Relaxed structures from a DFT study of an adlayer of chd on Ir(211)

They can include metastable forms and reference structures, such as a clean host or a free molecule. Learned potentials proposed many of the starting structures, and made any amorphous part.

A slab (C6H8Ir72), relaxed in rev-vdW-DF2 with the first 36 atoms held:
86
Lattice="10.5678 0 0 -2.1136 10.3543 0 0 0 27.5" pbc="T T F"
Ir 9.511 0.863 6
Ir 7.397 2.589 6
Ir 5.284 4.314 6
Ir 3.17 6.04 6
Ir 1.057 7.766 6
Ir -1.057 9.492 6
Ir 3.523 0 6.788
Ir 1.409 1.726 6.788
Ir -0.705 3.451 6.788
Ir 7.75 5.177 6.788
Ir 5.636 6.903 6.788
Ir 3.523 8.629 6.788
Ir 5.988 0.863 7.575
Ir 3.875 2.589 7.575
Ir 1.761 4.314 7.575
Ir -0.352 6.04 7.575
Ir 8.102 7.766 7.575
Ir 5.988 9.492 7.575
Ir 0 0 8.363
Ir 8.454 1.726 8.363
Ir 6.341 3.451 8.363
Ir 4.227 5.177 8.363
Ir 2.114 6.903 8.363
Ir 0 8.629 8.363
Ir 2.466 0.863 9.151
Ir 0.352 2.589 9.151
Ir 8.806 4.314 9.151
Ir 6.693 6.04 9.151
Ir 4.579 7.766 9.151
Ir 2.466 9.492 9.151
Ir 7.045 0 9.938
Ir 4.932 1.726 9.938
Ir 2.818 3.451 9.938
Ir 0.705 5.177 9.938
Ir -1.409 6.903 9.938
Ir 7.045 8.629 9.938
Ir 9.497 0.846 10.719
Ir 7.381 2.57 10.715
Ir 5.269 4.292 10.716
Ir 3.153 6.02 10.722
Ir 1.038 7.746 10.717
Ir -1.071 9.472 10.715
Ir 1.39 1.705 11.459
Ir 9.847 3.429 11.458
Ir 7.734 5.153 11.453
Ir 5.62 6.879 11.451
Ir 3.501 8.607 11.453
Ir 1.39 10.334 11.454
Ir 5.987 0.875 12.256
Ir 3.856 2.613 12.287
Ir 1.768 4.322 12.301
Ir -0.324 6.028 12.285
Ir 8.114 7.767 12.255
Ir 5.995 9.499 12.251
Ir 8.447 1.725 13.147
Ir 6.34 3.457 13.145
Ir 4.234 5.184 13.114
Ir 2.12 6.909 13.128
Ir 0.007 8.63 13.144
Ir -2.112 10.346 13.148
Ir 2.459 0.836 13.775
Ir 0.319 2.547 13.759
Ir 8.779 4.301 13.773
Ir 6.678 6.031 13.773
Ir 4.577 7.763 13.773
Ir 2.46 9.474 13.776
Ir 4.894 1.635 14.496
Ir 9.077 6.849 14.493
Ir 6.986 8.555 14.5
Ir 4.872 10.284 14.501
Ir 2.795 3.381 14.582
Ir 0.63 5.135 14.583
H 4.113 5.888 15.904
H 2.399 7.331 16.498
C 2.001 3.44 16.627
C 3.31 4.013 16.596
C 0.813 4.306 16.606
C 0.97 5.728 16.634
C 3.551 5.5 16.772
H 4.13 3.373 16.937
H -0.143 3.853 16.878
H 1.865 2.408 16.961
H 0.099 6.304 16.968
C 2.292 6.359 17.005
H 4.235 5.625 17.629
H 2.213 6.59 18.085

A slab (C6H8Ir72), relaxed in rev-vdW-DF2 with the first 36 atoms held:
86
Lattice="10.5678 0 0 -2.1136 10.3543 0 0 0 27.5" pbc="T T F"
Ir 9.511 0.863 6
Ir 7.397 2.589 6
Ir 5.284 4.314 6
Ir 3.17 6.04 6
Ir 1.057 7.766 6
Ir -1.057 9.492 6
Ir 3.523 0 6.788
Ir 1.409 1.726 6.788
Ir -0.705 3.451 6.788
Ir 7.75 5.177 6.788
Ir 5.636 6.903 6.788
Ir 3.523 8.629 6.788
Ir 5.988 0.863 7.575
Ir 3.875 2.589 7.575
Ir 1.761 4.314 7.575
Ir -0.352 6.04 7.575
Ir 8.102 7.766 7.575
Ir 5.988 9.492 7.575
Ir 0 0 8.363
Ir 8.454 1.726 8.363
Ir 6.341 3.451 8.363
Ir 4.227 5.177 8.363
Ir 2.114 6.903 8.363
Ir 0 8.629 8.363
Ir 2.466 0.863 9.151
Ir 0.352 2.589 9.151
Ir 8.806 4.314 9.151
Ir 6.693 6.04 9.151
Ir 4.579 7.766 9.151
Ir 2.466 9.492 9.151
Ir 7.045 0 9.938
Ir 4.932 1.726 9.938
Ir 2.818 3.451 9.938
Ir 0.705 5.177 9.938
Ir -1.409 6.903 9.938
Ir 7.045 8.629 9.938
Ir 9.492 0.844 10.718
Ir 7.383 2.57 10.717
Ir 5.27 4.298 10.718
Ir 3.154 6.023 10.716
Ir 1.042 7.744 10.718
Ir -1.074 9.47 10.72
Ir 1.388 1.703 11.452
Ir 9.842 3.432 11.453
Ir 7.732 5.155 11.46
Ir 5.618 6.882 11.458
Ir 3.507 8.604 11.455
Ir 1.392 10.331 11.452
Ir 6.003 0.864 12.261
Ir 3.882 2.599 12.25
Ir 1.759 4.327 12.256
Ir -0.367 6.062 12.288
Ir 8.108 7.764 12.291
Ir 6.013 9.479 12.284
Ir 0.009 0.006 13.12
Ir 8.457 1.722 13.144
Ir 6.34 3.455 13.149
Ir 2.105 6.907 13.145
Ir 0.006 8.642 13.121
Ir 4.221 5.177 13.151
Ir 2.459 0.858 13.772
Ir 0.345 2.568 13.775
Ir 8.804 4.278 13.771
Ir 6.66 6.024 13.765
Ir 4.544 7.75 13.777
Ir 2.445 9.482 13.774
Ir 4.869 1.655 14.501
Ir 2.758 3.38 14.501
Ir 0.669 5.077 14.496
Ir 4.838 10.3 14.494
Ir 9.126 6.839 14.569
Ir 6.99 8.614 14.575
H 6.842 5.572 16.152
C 8.137 8.893 16.428
H 8.49 9.928 16.436
C -1.419 7.835 16.503
C 8.746 6.47 16.686
H -0.385 8.134 16.697
C 6.77 8.591 16.734
C 7.31 6.096 17.016
H 6.145 9.437 17.04
H -1.058 5.785 17.064
H 5.367 7.038 17.257
C 6.428 7.287 17.416
H 7.311 5.347 17.825
H 6.545 7.471 18.503

A slab (C12H16Ir72), relaxed in rev-vdW-DF2 with the first 36 atoms held:
100
Lattice="10.5678 0 0 -2.1136 10.3543 0 0 0 27.5" pbc="T T F"
Ir 9.511 0.863 6
Ir 7.397 2.589 6
Ir 5.284 4.314 6
Ir 3.17 6.04 6
Ir 1.057 7.766 6
Ir -1.057 9.492 6
Ir 3.523 0 6.788
Ir 1.409 1.726 6.788
Ir -0.705 3.451 6.788
Ir 7.75 5.177 6.788
Ir 5.636 6.903 6.788
Ir 3.523 8.629 6.788
Ir 5.988 0.863 7.575
Ir 3.875 2.589 7.575
Ir 1.761 4.314 7.575
Ir -0.352 6.04 7.575
Ir 8.102 7.766 7.575
Ir 5.988 9.492 7.575
Ir 0 0 8.363
Ir 8.454 1.726 8.363
Ir 6.341 3.451 8.363
Ir 4.227 5.177 8.363
Ir 2.114 6.903 8.363
Ir 0 8.629 8.363
Ir 2.466 0.863 9.151
Ir 0.352 2.589 9.151
Ir 8.806 4.314 9.151
Ir 6.693 6.04 9.151
Ir 4.579 7.766 9.151
Ir 2.466 9.492 9.151
Ir 7.045 0 9.938
Ir 4.932 1.726 9.938
Ir 2.818 3.451 9.938
Ir 0.705 5.177 9.938
Ir -1.409 6.903 9.938
Ir 7.045 8.629 9.938
Ir 9.494 0.844 10.721
Ir 7.378 2.57 10.712
Ir 5.27 4.292 10.71
Ir 3.153 6.021 10.721
Ir 1.038 7.747 10.712
Ir -1.071 9.469 10.71
Ir 1.397 1.708 11.456
Ir 9.849 3.436 11.457
Ir 7.736 5.16 11.451
Ir 5.624 6.886 11.456
Ir 3.508 8.613 11.457
Ir 1.396 10.337 11.451
Ir 6.011 0.857 12.284
Ir 3.862 2.61 12.286
Ir 1.768 4.325 12.299
Ir -0.33 6.034 12.284
Ir 8.089 7.788 12.286
Ir 5.996 9.502 12.299
Ir 0.012 0.002 13.109
Ir 8.455 1.735 13.125
Ir 6.349 3.46 13.137
Ir 4.239 5.179 13.109
Ir 2.114 6.912 13.125
Ir 0.008 8.637 13.137
Ir 2.456 0.844 13.772
Ir 0.328 2.557 13.757
Ir 8.785 4.3 13.774
Ir 6.684 6.021 13.772
Ir 4.555 7.734 13.757
Ir 2.444 9.477 13.774
Ir 4.871 1.656 14.49
Ir 9.098 6.834 14.49
Ir 2.802 3.393 14.584
Ir 0.632 5.142 14.587
Ir 7.03 8.571 14.584
Ir 4.859 10.319 14.587
H -0.138 0.775 15.87
H 4.088 5.95 15.871
H 8.7 2.191 16.476
H 2.36 7.367 16.479
C 7.303 0.569 16.629
C 2.027 3.47 16.63
C 3.328 4.064 16.579
C 0.827 4.32 16.608
C 0.962 5.745 16.629
C 6.255 8.648 16.63
C 7.556 9.243 16.579
C 5.055 9.498 16.608
C 9.887 0.381 16.749
C 3.546 5.556 16.75
H 4.16 3.441 16.923
H -0.122 3.857 16.891
H 8.389 8.62 16.922
H 4.106 9.035 16.892
H 6.426 1.131 16.969
C 8.617 1.221 16.995
H 1.911 2.441 16.983
H 0.085 6.308 16.969
C 2.276 6.396 16.997
H 6.14 7.62 16.984
H 0.01 0.519 17.601
H 4.237 5.694 17.602
H 8.545 1.455 18.076
H 2.203 6.629 18.077

A slab (C12H16Ir72), relaxed in rev-vdW-DF2 with the first 36 atoms held:
100
Lattice="10.5678 0 0 -2.1136 10.3543 0 0 0 27.5" pbc="T T F"
Ir 9.511 0.863 6
Ir 7.397 2.589 6
Ir 5.284 4.314 6
Ir 3.17 6.04 6
Ir 1.057 7.766 6
Ir -1.057 9.492 6
Ir 3.523 0 6.788
Ir 1.409 1.726 6.788
Ir -0.705 3.451 6.788
Ir 7.75 5.177 6.788
Ir 5.636 6.903 6.788
Ir 3.523 8.629 6.788
Ir 5.988 0.863 7.575
Ir 3.875 2.589 7.575
Ir 1.761 4.314 7.575
Ir -0.352 6.04 7.575
Ir 8.102 7.766 7.575
Ir 5.988 9.492 7.575
Ir 0 0 8.363
Ir 8.454 1.726 8.363
Ir 6.341 3.451 8.363
Ir 4.227 5.177 8.363
Ir 2.114 6.903 8.363
Ir 0 8.629 8.363
Ir 2.466 0.863 9.151
Ir 0.352 2.589 9.151
Ir 8.806 4.314 9.151
Ir 6.693 6.04 9.151
Ir 4.579 7.766 9.151
Ir 2.466 9.492 9.151
Ir 7.045 0 9.938
Ir 4.932 1.726 9.938
Ir 2.818 3.451 9.938
Ir 0.705 5.177 9.938
Ir -1.409 6.903 9.938
Ir 7.045 8.629 9.938
Ir 9.494 0.843 10.721
Ir 7.378 2.57 10.712
Ir 5.27 4.292 10.712
Ir 3.155 6.019 10.721
Ir 1.037 7.746 10.71
Ir -1.072 9.469 10.711
Ir 1.395 10.337 11.45
Ir 1.397 1.709 11.455
Ir 9.848 3.435 11.458
Ir 7.737 5.161 11.453
Ir 5.623 6.884 11.458
Ir 3.509 8.613 11.455
Ir 6.011 0.857 12.283
Ir 3.865 2.61 12.283
Ir 1.77 4.324 12.299
Ir -0.328 6.031 12.287
Ir 8.089 7.787 12.287
Ir 5.997 9.501 12.299
Ir 0.011 0.002 13.11
Ir 8.455 1.735 13.126
Ir 6.35 3.463 13.136
Ir 4.237 5.178 13.127
Ir 2.113 6.914 13.108
Ir 0.006 8.635 13.138
Ir 2.457 0.838 13.769
Ir 0.326 2.558 13.756
Ir 8.789 4.301 13.777
Ir 6.684 6.019 13.777
Ir 4.554 7.734 13.757
Ir 2.445 9.477 13.769
Ir 4.874 1.654 14.486
Ir 9.101 6.831 14.495
Ir 2.796 3.37 14.586
Ir 0.653 5.153 14.585
Ir 7.029 8.567 14.585
Ir 4.861 10.318 14.585
H 2.947 6.865 15.845
H -0.127 0.751 15.876
H 8.724 2.183 16.476
H 4.66 5.464 16.538
C 7.311 0.572 16.625
C 1.944 3.389 16.603
C 3.319 3.788 16.634
C 0.884 4.408 16.63
C 1.224 5.798 16.578
C 6.245 8.643 16.63
C 7.551 9.227 16.584
C 5.051 9.502 16.607
C 2.652 6.288 16.741
C 9.893 0.363 16.755
H 1.665 2.368 16.875
H 0.459 6.5 16.924
H 8.377 8.597 16.931
H 4.099 9.047 16.889
H 6.438 1.142 16.963
C 8.629 1.214 16.995
H 4.033 3.029 16.974
H -0.102 4.103 16.991
C 3.705 5.197 17.021
H 6.121 7.615 16.982
H 0.013 0.496 17.61
H 2.661 7.016 17.572
H 8.555 1.449 18.075
H 3.907 5.163 18.11

A slab (C12H16Ir72), relaxed in rev-vdW-DF2 with the first 36 atoms held:
100
Lattice="10.5678 0 0 -2.1136 10.3543 0 0 0 27.5" pbc="T T F"
Ir 9.511 0.863 6
Ir 7.397 2.589 6
Ir 5.284 4.314 6
Ir 3.17 6.04 6
Ir 1.057 7.766 6
Ir -1.057 9.492 6
Ir 3.523 0 6.788
Ir 1.409 1.726 6.788
Ir -0.705 3.451 6.788
Ir 7.75 5.177 6.788
Ir 5.636 6.903 6.788
Ir 3.523 8.629 6.788
Ir 5.988 0.863 7.575
Ir 3.875 2.589 7.575
Ir 1.761 4.314 7.575
Ir -0.352 6.04 7.575
Ir 8.102 7.766 7.575
Ir 5.988 9.492 7.575
Ir 0 0 8.363
Ir 8.454 1.726 8.363
Ir 6.341 3.451 8.363
Ir 4.227 5.177 8.363
Ir 2.114 6.903 8.363
Ir 0 8.629 8.363
Ir 2.466 0.863 9.151
Ir 0.352 2.589 9.151
Ir 8.806 4.314 9.151
Ir 6.693 6.04 9.151
Ir 4.579 7.766 9.151
Ir 2.466 9.492 9.151
Ir 7.045 0 9.938
Ir 4.932 1.726 9.938
Ir 2.818 3.451 9.938
Ir 0.705 5.177 9.938
Ir -1.409 6.903 9.938
Ir 7.045 8.629 9.938
Ir 9.49 0.845 10.714
Ir 7.382 2.567 10.715
Ir 5.267 4.295 10.718
Ir 3.15 6.022 10.714
Ir 1.042 7.744 10.715
Ir -1.073 9.472 10.718
Ir 1.392 1.71 11.455
Ir 9.849 3.433 11.454
Ir 7.738 5.161 11.458
Ir 5.619 6.887 11.455
Ir 3.508 8.611 11.454
Ir 1.397 10.338 11.458
Ir 5.982 0.882 12.292
Ir 3.883 2.591 12.291
Ir 1.78 4.309 12.285
Ir -0.358 6.059 12.293
Ir 8.11 7.769 12.291
Ir 6.007 9.486 12.285
Ir 0.006 0.009 13.118
Ir 8.451 1.728 13.14
Ir 6.349 3.471 13.121
Ir 4.232 5.186 13.118
Ir 2.11 6.905 13.141
Ir 0.009 8.648 13.121
Ir 2.439 0.856 13.761
Ir 0.323 2.567 13.775
Ir 8.794 4.283 13.769
Ir 6.666 6.033 13.761
Ir 4.55 7.744 13.775
Ir 2.454 9.46 13.769
Ir 0.636 5.099 14.492
Ir 4.863 10.276 14.491
Ir 4.907 1.67 14.572
Ir 2.768 3.444 14.58
Ir 9.132 6.846 14.572
Ir 6.995 8.623 14.579
H 2.658 0.42 16.206
H 6.862 5.614 16.193
C 3.939 3.747 16.41
H 4.286 4.785 16.401
C 8.166 8.924 16.409
H 8.52 9.959 16.398
C 4.956 2.694 16.486
C -1.39 7.865 16.489
C 4.562 1.33 16.697
H 5.992 2.998 16.665
C 2.576 3.444 16.737
C 8.773 6.503 16.695
H -0.354 8.163 16.674
C 6.801 8.63 16.735
H 1.954 4.293 17.043
H 6.185 9.483 17.04
H 5.332 0.655 17.078
C 3.131 0.956 17.058
H -1.03 5.822 17.078
C 7.339 6.138 17.051
H 1.187 1.897 17.31
H 5.403 7.093 17.31
C 6.468 7.339 17.449
C 2.251 2.151 17.451
H 3.15 0.225 17.886
H 7.348 5.402 17.873
H 2.383 2.353 18.533
H 6.605 7.538 18.531

A slab (C12H16Ir72), relaxed in rev-vdW-DF2 with the first 36 atoms held:
100
Lattice="10.5678 0 0 -2.1136 10.3543 0 0 0 27.5" pbc="T T F"
Ir 9.511 0.863 6
Ir 7.397 2.589 6
Ir 5.284 4.314 6
Ir 3.17 6.04 6
Ir 1.057 7.766 6
Ir -1.057 9.492 6
Ir 3.523 0 6.788
Ir 1.409 1.726 6.788
Ir -0.705 3.451 6.788
Ir 7.75 5.177 6.788
Ir 5.636 6.903 6.788
Ir 3.523 8.629 6.788
Ir 5.988 0.863 7.575
Ir 3.875 2.589 7.575
Ir 1.761 4.314 7.575
Ir -0.352 6.04 7.575
Ir 8.102 7.766 7.575
Ir 5.988 9.492 7.575
Ir 0 0 8.363
Ir 8.454 1.726 8.363
Ir 6.341 3.451 8.363
Ir 4.227 5.177 8.363
Ir 2.114 6.903 8.363
Ir 0 8.629 8.363
Ir 2.466 0.863 9.151
Ir 0.352 2.589 9.151
Ir 8.806 4.314 9.151
Ir 6.693 6.04 9.151
Ir 4.579 7.766 9.151
Ir 2.466 9.492 9.151
Ir 7.045 0 9.938
Ir 4.932 1.726 9.938
Ir 2.818 3.451 9.938
Ir 0.705 5.177 9.938
Ir -1.409 6.903 9.938
Ir 7.045 8.629 9.938
Ir 9.489 0.846 10.711
Ir 7.381 2.568 10.716
Ir 5.268 4.294 10.724
Ir 3.152 6.02 10.713
Ir 1.044 7.742 10.711
Ir -1.073 9.471 10.714
Ir 1.392 1.708 11.456
Ir 9.846 3.437 11.453
Ir 7.737 5.16 11.462
Ir 5.622 6.889 11.455
Ir 3.51 8.608 11.453
Ir 1.397 10.338 11.455
Ir 5.979 0.885 12.291
Ir 3.885 2.602 12.299
Ir 1.786 4.307 12.291
Ir -0.359 6.055 12.286
Ir 8.11 7.765 12.288
Ir 6.004 9.486 12.283
Ir 0 0.009 13.103
Ir 8.456 1.734 13.137
Ir 6.347 3.467 13.14
Ir 4.234 5.189 13.122
Ir 2.114 6.905 13.139
Ir 0.011 8.634 13.106
Ir 2.432 0.827 13.747
Ir 0.325 2.573 13.772
Ir 8.796 4.288 13.777
Ir 6.676 6.04 13.773
Ir 4.558 7.745 13.776
Ir 2.453 9.458 13.767
Ir 0.645 5.096 14.495
Ir 4.863 10.278 14.489
Ir 4.89 1.625 14.589
Ir 2.748 3.407 14.584
Ir 9.16 6.869 14.572
Ir 7.013 8.644 14.581
H 4.998 5.019 15.937
H -1.912 10.098 16.199
C 8.302 9.069 16.309
H 7 5.8 16.381
C -1.249 8.017 16.405
H -0.204 8.328 16.503
C 3.953 1.557 16.571
C 2.9 2.583 16.605
C 3.249 3.97 16.617
C 5.328 1.941 16.673
H 6.685 3.598 16.697
C 8.933 6.677 16.735
C 6.96 8.809 16.741
H 3.657 0.527 16.786
C 4.676 4.44 16.821
H 1.901 2.27 16.921
H 6.022 1.163 17.012
H 2.479 4.664 16.971
H 6.366 9.687 17.021
C 5.704 3.331 17.122
H -0.849 6.022 17.121
C 7.519 6.348 17.187
H 5.609 7.327 17.527
C 6.681 7.577 17.568
H 4.674 5.161 17.657
H 7.566 5.655 18.044
H 5.853 3.268 18.219
H 6.899 7.851 18.62

A slab (C18H24Ir72), relaxed in rev-vdW-DF2 with the first 36 atoms held:
114
Lattice="10.5678 0 0 -2.1136 10.3543 0 0 0 27.5" pbc="T T F"
Ir 9.511 0.863 6
Ir 7.397 2.589 6
Ir 5.284 4.314 6
Ir 3.17 6.04 6
Ir 1.057 7.766 6
Ir -1.057 9.492 6
Ir 3.523 0 6.788
Ir 1.409 1.726 6.788
Ir -0.705 3.451 6.788
Ir 7.75 5.177 6.788
Ir 5.636 6.903 6.788
Ir 3.523 8.629 6.788
Ir 5.988 0.863 7.575
Ir 3.875 2.589 7.575
Ir 1.761 4.314 7.575
Ir -0.352 6.04 7.575
Ir 8.102 7.766 7.575
Ir 5.988 9.492 7.575
Ir 0 0 8.363
Ir 8.454 1.726 8.363
Ir 6.341 3.451 8.363
Ir 4.227 5.177 8.363
Ir 2.114 6.903 8.363
Ir 0 8.629 8.363
Ir 2.466 0.863 9.151
Ir 0.352 2.589 9.151
Ir 8.806 4.314 9.151
Ir 6.693 6.04 9.151
Ir 4.579 7.766 9.151
Ir 2.466 9.492 9.151
Ir 7.045 0 9.938
Ir 4.932 1.726 9.938
Ir 2.818 3.451 9.938
Ir 0.705 5.177 9.938
Ir -1.409 6.903 9.938
Ir 7.045 8.629 9.938
Ir 9.494 0.841 10.71
Ir 7.381 2.567 10.708
Ir 5.264 4.292 10.709
Ir 3.153 6.02 10.714
Ir 1.037 7.745 10.709
Ir -1.073 9.471 10.711
Ir 7.742 5.169 11.448
Ir 1.404 1.717 11.456
Ir 9.854 3.439 11.461
Ir 5.623 6.888 11.462
Ir 3.515 8.621 11.45
Ir 1.397 10.342 11.459
Ir 5.994 0.87 12.296
Ir 3.871 2.608 12.341
Ir 1.774 4.328 12.301
Ir -0.355 6.055 12.323
Ir 8.105 7.78 12.297
Ir 5.988 9.509 12.322
Ir 0.01 0.008 13.106
Ir 8.466 1.734 13.111
Ir 6.349 3.464 13.084
Ir 4.239 5.185 13.129
Ir 2.129 6.92 13.089
Ir 0.003 8.646 13.125
Ir 2.45 0.828 13.775
Ir 0.321 2.558 13.751
Ir 8.78 4.294 13.767
Ir 6.703 5.995 13.757
Ir 4.537 7.759 13.763
Ir 2.441 9.459 13.763
Ir 0.714 5.178 14.534
Ir 6.977 8.542 14.55
Ir 4.94 1.721 14.55
Ir 9.144 6.862 14.609
Ir 4.901 10.31 14.591
Ir 2.73 3.32 14.654
H 3.57 6.05 15.821
H 7.317 3.716 15.919
H 8.937 2.083 16.146
H 6.368 5.9 16.15
C 5.625 2.502 16.423
C 1.476 5.884 16.416
C -1.491 8.149 16.41
H -0.589 8.769 16.388
C 1.46 3.403 16.542
C 7.791 8.823 16.487
C 6.203 0.117 16.639
C 7.579 0.495 16.599
C 5.178 1.153 16.617
H 0.891 2.472 16.626
H 4.922 3.285 16.637
C 0.718 4.658 16.579
H 0.989 6.838 16.605
C 6.595 8.016 16.609
C 7.026 2.975 16.688
C 2.958 5.936 16.735
H 7.816 9.89 16.718
C 8.088 1.892 16.828
C 2.849 3.424 16.834
C 9.13 6.777 16.788
H 5.68 8.502 16.938
H 4.2 0.911 17.041
H -0.299 4.621 16.97
C 6.63 6.556 17.014
H 3.807 9.475 16.995
H 6.132 10.125 17.036
H 3.245 2.489 17.229
H -0.485 6.457 17.185
H 3.15 6.836 17.348
C 3.378 4.686 17.493
H 6.955 3.537 17.637
H 4.469 4.667 17.619
H 8.111 5.087 17.626
C 7.991 6.175 17.561
H 5.846 6.381 17.77
H 8.509 1.913 17.853
H 2.952 4.716 18.517
H 8.08 6.559 18.599

A slab (C18H24Ir72), relaxed in rev-vdW-DF2 with the first 36 atoms held:
114
Lattice="10.5678 0 0 -2.1136 10.3543 0 0 0 27.5" pbc="T T F"
Ir 9.511 0.863 6
Ir 7.397 2.589 6
Ir 5.284 4.314 6
Ir 3.17 6.04 6
Ir 1.057 7.766 6
Ir -1.057 9.492 6
Ir 3.523 0 6.788
Ir 1.409 1.726 6.788
Ir -0.705 3.451 6.788
Ir 7.75 5.177 6.788
Ir 5.636 6.903 6.788
Ir 3.523 8.629 6.788
Ir 5.988 0.863 7.575
Ir 3.875 2.589 7.575
Ir 1.761 4.314 7.575
Ir -0.352 6.04 7.575
Ir 8.102 7.766 7.575
Ir 5.988 9.492 7.575
Ir 0 0 8.363
Ir 8.454 1.726 8.363
Ir 6.341 3.451 8.363
Ir 4.227 5.177 8.363
Ir 2.114 6.903 8.363
Ir 0 8.629 8.363
Ir 2.466 0.863 9.151
Ir 0.352 2.589 9.151
Ir 8.806 4.314 9.151
Ir 6.693 6.04 9.151
Ir 4.579 7.766 9.151
Ir 2.466 9.492 9.151
Ir 7.045 0 9.938
Ir 4.932 1.726 9.938
Ir 2.818 3.451 9.938
Ir 0.705 5.177 9.938
Ir -1.409 6.903 9.938
Ir 7.045 8.629 9.938
Ir 9.493 0.84 10.711
Ir 7.382 2.566 10.712
Ir 5.266 4.292 10.711
Ir 3.155 6.018 10.711
Ir 1.039 7.743 10.711
Ir -1.072 9.469 10.711
Ir 1.4 1.711 11.452
Ir 9.854 3.439 11.461
Ir 7.741 5.162 11.452
Ir 5.627 6.891 11.461
Ir 3.514 8.614 11.452
Ir 1.399 10.342 11.461
Ir 5.99 0.874 12.298
Ir 3.862 2.61 12.322
Ir 1.762 4.326 12.297
Ir -0.365 6.062 12.322
Ir 8.103 7.777 12.298
Ir 5.976 9.513 12.322
Ir 0.006 0.002 13.106
Ir 8.476 1.742 13.117
Ir 6.347 3.454 13.106
Ir 4.249 5.193 13.115
Ir 2.12 6.905 13.105
Ir 0.021 8.645 13.116
Ir 2.429 0.842 13.769
Ir 0.36 2.543 13.76
Ir 8.77 4.293 13.769
Ir 6.701 5.994 13.759
Ir 4.542 7.744 13.768
Ir 2.473 9.446 13.759
Ir 4.861 1.638 14.542
Ir 0.635 5.09 14.542
Ir 6.974 8.539 14.543
Ir 7.067 0.001 14.612
Ir 2.844 3.457 14.611
Ir -1.384 6.907 14.612
H 0.275 2.405 16.195
H 3.594 5.56 16.244
H 6.618 5.844 16.184
H 2.363 9.307 16.176
H 7.82 2.083 16.266
C 2.743 4.88 16.348
H -0.644 9.008 16.253
C 6.964 1.408 16.358
C -1.493 8.325 16.353
C 5.641 1.992 16.468
C 1.417 5.455 16.464
C 7.746 8.897 16.469
C 4.522 1.089 16.598
C 0.304 4.545 16.601
C 6.636 7.982 16.598
H 5.587 3.059 16.701
H 1.356 6.523 16.693
H 7.683 9.963 16.704
C 7.142 0.061 16.782
C 2.933 3.536 16.78
C -1.3 6.981 16.782
H 3.576 1.508 16.891
H -0.644 4.959 16.894
H 5.685 8.392 16.891
C 0.462 3.107 17.04
C 6.798 6.543 17.032
C 2.554 10 17.026
H 3.938 3.337 17.139
H -0.295 6.785 17.143
H 6.03 10.211 17.148
C 1.85 2.866 17.604
C 8.185 6.306 17.601
C 3.938 9.743 17.592
H 2.026 1.784 17.718
H 8.365 5.225 17.714
H 4.107 8.659 17.693
H -0.31 2.876 17.797
H 6.025 6.306 17.785
H 1.778 9.771 17.779
H 1.907 3.295 18.626
H 8.237 6.736 18.623
H 3.994 10.16 18.619

A slab (C18H24Ir72), relaxed in rev-vdW-DF2 with the first 36 atoms held:
114
Lattice="10.5678 0 0 -2.1136 10.3543 0 0 0 27.5" pbc="T T F"
Ir 9.511 0.863 6
Ir 7.397 2.589 6
Ir 5.284 4.314 6
Ir 3.17 6.04 6
Ir 1.057 7.766 6
Ir -1.057 9.492 6
Ir 3.523 0 6.788
Ir 1.409 1.726 6.788
Ir -0.705 3.451 6.788
Ir 7.75 5.177 6.788
Ir 5.636 6.903 6.788
Ir 3.523 8.629 6.788
Ir 5.988 0.863 7.575
Ir 3.875 2.589 7.575
Ir 1.761 4.314 7.575
Ir -0.352 6.04 7.575
Ir 8.102 7.766 7.575
Ir 5.988 9.492 7.575
Ir 0 0 8.363
Ir 8.454 1.726 8.363
Ir 6.341 3.451 8.363
Ir 4.227 5.177 8.363
Ir 2.114 6.903 8.363
Ir 0 8.629 8.363
Ir 2.466 0.863 9.151
Ir 0.352 2.589 9.151
Ir 8.806 4.314 9.151
Ir 6.693 6.04 9.151
Ir 4.579 7.766 9.151
Ir 2.466 9.492 9.151
Ir 7.045 0 9.938
Ir 4.932 1.726 9.938
Ir 2.818 3.451 9.938
Ir 0.705 5.177 9.938
Ir -1.409 6.903 9.938
Ir 7.045 8.629 9.938
Ir 9.495 0.842 10.712
Ir 7.381 2.564 10.707
Ir 5.268 4.293 10.712
Ir 3.153 6.016 10.707
Ir 1.041 7.745 10.712
Ir -1.074 9.467 10.707
Ir 1.406 1.72 11.449
Ir 7.747 5.171 11.449
Ir 3.519 8.623 11.449
Ir 9.85 3.436 11.46
Ir 5.623 6.888 11.46
Ir 1.396 10.339 11.46
Ir 6.007 0.864 12.333
Ir 3.885 2.599 12.299
Ir 1.78 4.315 12.333
Ir -0.342 6.051 12.299
Ir 8.121 7.766 12.333
Ir 5.998 9.502 12.299
Ir 0.014 0.016 13.083
Ir 8.462 1.73 13.132
Ir 6.355 3.467 13.082
Ir 4.234 5.182 13.131
Ir 2.128 6.919 13.083
Ir 0.007 8.633 13.132
Ir 2.436 0.834 13.754
Ir 0.333 2.557 13.766
Ir 8.777 4.284 13.753
Ir 6.673 6.008 13.765
Ir 4.549 7.736 13.753
Ir 2.446 9.46 13.766
Ir 4.931 1.729 14.539
Ir 0.703 5.181 14.538
Ir 7.043 8.63 14.538
Ir 2.725 3.363 14.64
Ir 9.063 6.811 14.642
Ir 4.837 10.264 14.641
H 9.689 1.196 15.761
H 5.478 4.654 15.754
H 1.206 8.112 15.762
C 5.468 2.591 16.432
C 1.234 6.045 16.432
C 7.574 9.485 16.435
C 4.357 1.682 16.581
H 6.455 2.215 16.643
C 3.019 2.253 16.565
C 0.13 5.126 16.578
H 2.223 5.679 16.645
C 9.355 5.685 16.559
C 6.463 8.576 16.578
C 5.124 9.146 16.56
H 8.559 9.108 16.649
C 9.579 0.615 16.696
H 2.17 1.582 16.722
C 5.361 4.076 16.69
H 8.511 5.004 16.706
C 1.109 7.528 16.697
H 4.275 8.473 16.712
C 7.095 0.186 16.793
C 2.876 3.649 16.789
C -1.369 7.077 16.797
H 4.453 0.67 16.979
H 0.234 4.113 16.976
H 6.558 7.561 16.973
H 6.138 0.458 17.225
H 1.921 3.922 17.224
H 8.239 7.341 17.227
H -0.144 0.917 17.342
H 8.097 2.052 17.314
H 6.205 4.377 17.339
H 3.879 5.52 17.287
H 1.955 7.838 17.338
H -0.38 8.945 17.34
C 8.262 0.963 17.366
C 4.044 4.432 17.353
C -0.207 7.857 17.376
H 8.312 0.711 18.445
H 4.091 4.194 18.436
H -0.151 7.592 18.452
